Relaxed structures: P4/nmm LaCuOS(102) on P4/nmm LaCuOSe(102)

1 cell of LaCuOS(102) on 1 of LaCuOSe(102), with [010] along [010]; the film is strained by +2.7% and +2.0% in the plane and −1.6% along its normal. The learned potential PET-MAD placed the film on the substrate, for up to three pairs of terminations. DFT then relaxed up to 6 Å on each side of the interface, with the rest of the substrate held and the rest of the film rigid, and the same atoms of each slab alone.

The interface (28 Cu, 28 La, 28 O, 14 S and 14 Se atoms), relaxed in r2SCAN+rVV10:
112
Lattice="4.0426 0 0 0 11.9122 0 0 0 53.76" pbc="T T F"
O 0 1.399 7.352
Se 4.042 9.895 7.71
Cu 0.002 7.51 7.87
La 4.041 3.62 8.029
La 2.017 0.488 8.101
Se 2.021 6.237 8.108
O 2.021 2.746 8.796
Cu 2.023 8.868 8.796
Cu 0.005 10.063 10.175
O 4.042 4.103 10.279
Se 0.002 0.611 10.734
La 4.042 6.408 10.902
La 2.019 3.207 11.149
Se 2.024 8.999 11.26
O 2.022 5.494 11.733
Cu 2.024 11.438 11.713
Cu 0 0.937 13.21
O 0 6.893 13.21
Se 0 3.389 13.697
La 0 9.172 13.856
La 2.021 5.986 14.049
Se 2.021 11.77 14.208
Cu 2.021 2.309 14.694
O 2.021 8.265 14.694
Cu 0 3.681 16.179
O 0 9.637 16.179
Se 0 6.133 16.665
La 0 0.004 16.825
La 2.021 8.729 17.017
Se 2.021 2.601 17.177
Cu 2.021 5.053 17.663
O 2.021 11.009 17.663
O 0 0.469 19.148
Cu 0 6.425 19.148
Se 0 8.876 19.634
La 0 2.748 19.793
La 2.021 11.473 19.986
Se 2.021 5.345 20.145
O 2.021 1.84 20.632
Cu 2.021 7.797 20.632
O 0.001 3.212 22.116
Cu 0.01 9.173 22.108
Se 0 11.626 22.584
La 0.002 5.49 22.759
La 2.023 2.308 22.959
Se 2.027 8.089 23.096
Cu 2.021 10.537 23.538
O 2.023 4.588 23.602
Cu 4.041 0.036 25.053
O 0.002 5.96 25.08
Se 0.006 2.467 25.566
La 0.002 8.243 25.687
La 2.023 5.059 25.936
Se 2.021 10.863 26.011
O 2.023 7.34 26.54
Cu 2.031 1.403 26.59
O 0.002 8.719 27.995
Cu 4.028 2.834 28.071
S 4.04 5.184 28.49
La 0.001 11.023 28.565
S 2.016 1.785 28.897
La 2.023 7.816 28.852
Cu 2.01 4.16 29.372
O 2.022 10.12 29.418
Cu 0.002 5.59 30.841
O 0 11.507 30.852
La 4.042 1.899 31.385
S 0.003 7.943 31.359
S 2.025 4.562 31.721
La 2.022 10.604 31.72
Cu 2.025 6.917 32.231
O 2.021 1.001 32.254
O 0.001 2.389 33.683
Cu 0.002 8.373 33.698
La 0.002 4.678 34.228
S 0 10.729 34.198
La 2.022 1.495 34.553
S 2.021 7.358 34.584
O 2.023 3.788 35.099
Cu 2.021 9.725 35.085
O 0.001 5.173 36.529
Cu 0.002 11.156 36.544
S 0 1.601 37.044
La 0.002 7.461 37.074
La 2.022 4.279 37.399
S 2.021 10.142 37.43
Cu 2.021 0.597 37.931
O 2.023 6.572 37.944
Cu 0.002 2.028 39.39
O 0.001 7.957 39.374
S 0 4.385 39.889
La 0.002 10.245 39.92
La 2.022 7.062 40.245
S 2.021 1.014 40.276
Cu 2.021 3.381 40.777
O 2.023 9.356 40.79
Cu 0.006 4.812 42.25
O 0 10.762 42.213
La 4.042 1.145 42.719
S 0.005 7.154 42.655
S 2.03 3.743 43.12
La 2.019 9.838 43.072
O 2.022 0.261 43.623
Cu 2.023 6.107 43.596
Cu 0 7.348 44.994
O 0.001 1.61 45.079
S 0.001 9.871 45.64
La 4.039 3.917 45.69
La 2.02 0.759 45.842
S 2.022 6.392 45.924
Cu 2.022 8.706 45.932
O 2.024 3 46.458

The strained slab of P4/nmm LaCuOS(102) alone (14 Cu, 14 La, 14 O and 14 S atoms), relaxed in r2SCAN+rVV10:
56
Lattice="4.0426 0 0 0 11.9122 0 0 0 32" pbc="T T F"
O 0.001 8.739 6.745
Cu 0.006 2.995 7.283
S 0.004 5.308 7.287
La 0.001 10.99 7.38
S 2.027 1.818 7.537
La 2.021 7.816 7.523
O 2.023 10.12 8.13
Cu 2.026 4.403 8.204
Cu 0.001 5.646 9.6
O 0.002 11.457 9.603
S 0.002 7.984 10.107
La 0.001 1.889 10.155
La 2.023 10.566 10.505
S 2.025 4.557 10.56
O 2.023 0.96 11.014
Cu 2.021 6.903 10.976
O 0.002 2.372 12.443
Cu 0.002 8.355 12.459
La 0.003 4.66 12.989
S 0.001 10.712 12.959
La 2.022 1.477 13.314
S 2.022 7.341 13.345
Cu 2.022 9.708 13.846
O 2.023 3.771 13.859
O 0.002 5.156 15.289
Cu 0.002 11.139 15.305
S 0.001 1.583 15.804
La 0.003 7.444 15.835
La 2.022 4.261 16.16
S 2.022 10.125 16.191
Cu 2.022 0.579 16.692
O 2.023 6.555 16.705
O 0.002 7.939 18.135
Cu 0.002 2.01 18.151
S 0.001 4.367 18.65
La 0.003 10.228 18.68
S 2.022 0.996 19.036
La 2.022 7.045 19.006
Cu 2.022 3.363 19.538
O 2.023 9.339 19.551
Cu 0.007 4.795 21.01
O 0.001 10.745 20.974
S 0.006 7.137 21.416
La 0 1.128 21.48
La 2.02 9.82 21.832
S 2.03 3.726 21.881
O 2.023 0.244 22.384
Cu 2.024 6.089 22.357
O 0.001 1.592 23.84
Cu 0 7.33 23.754
S 0.002 9.853 24.401
La 4.04 3.899 24.451
La 2.021 0.742 24.603
S 2.022 6.374 24.685
Cu 2.022 8.688 24.693
O 2.025 2.982 25.218
